Relaxed point defects in RbKSi2 (P-42c)

Each is one defect in a periodic cell, named by the atoms that it adds and removes. Nearby atoms may have rearranged, and its site needn't be the most stable one. Unless it was free, the lattice is the bulk crystal's, which may come from another functional.

One K vacancy (K15Rb16Si32, net moment 0.2 μB), relaxed in r2SCAN:
63
Lattice="12.8639 0 0 12.8639 12.8639 0 12.8639 0 12.8696" pbc="T T T"
Si 13.737 12.117 0.702
Si 11.859 0.821 0.782
Rb 8.213 0.852 1.049
Rb 10.64 4.278 1.025
Rb 15.076 8.625 0.977
Rb 17.49 12.069 1.107
K 17.157 5.652 1.348
K 21.394 7.31 1.428
Si 7.135 4.186 2.165
K 14.552 2.106 2.291
Si 5.404 2.534 2.344
Si 13.705 5.595 2.295
Si 12.013 7.314 2.31
Si 18.57 8.839 2.253
K 23.949 10.821 2.325
Si 20.309 10.477 2.561
Si 7.325 2.514 3.865
Si 12.009 5.611 4.019
Si 13.738 7.296 3.999
Si 18.363 10.436 4.035
K 27.512 10.74 3.971
K 11.016 2.092 4.104
Si 18.476 4.164 4.086
Si 20.058 8.749 4.199
K 17.212 7.256 4.964
K 21.355 5.511 5.061
Rb 17.476 0.841 5.292
Rb 15.051 4.265 5.329
Rb 23.495 8.628 5.3
Si 13.82 0.732 5.476
Si 24.816 12.022 5.486
Rb 21.103 12.355 5.555
Si 12.105 0.876 7.142
Si 26.543 11.873 7.146
Rb 24.755 4.546 7.497
Rb 26.526 8.186 7.458
Rb 29.954 10.58 7.484
K 18.705 4.06 7.843
K 20.119 8.555 7.82
Si 17.013 7.048 8.568
K 14.913 1.737 8.71
Si 21.602 5.734 8.721
K 23.601 11.123 8.739
Si 18.302 0.727 8.779
Si 15.309 5.386 8.821
Si 23.248 7.469 8.875
Si 32.926 11.957 8.883
Rb 23.265 1.837 10.129
Si 28.225 7.347 10.294
Si 23.263 5.579 10.431
K 27.741 11.17 10.427
Si 19.923 0.829 10.542
Si 16.979 5.592 10.528
Si 31.153 11.916 10.529
Si 21.605 7.292 10.614
K 31.288 8.507 11.326
K 20.095 4.362 11.418
Rb 16.991 2.171 11.746
Rb 26.496 4.628 11.7
Rb 24.924 8.328 11.734
Rb 34.231 10.688 11.836
Si 13.504 0.994 11.92
Si 24.816 11.987 11.96
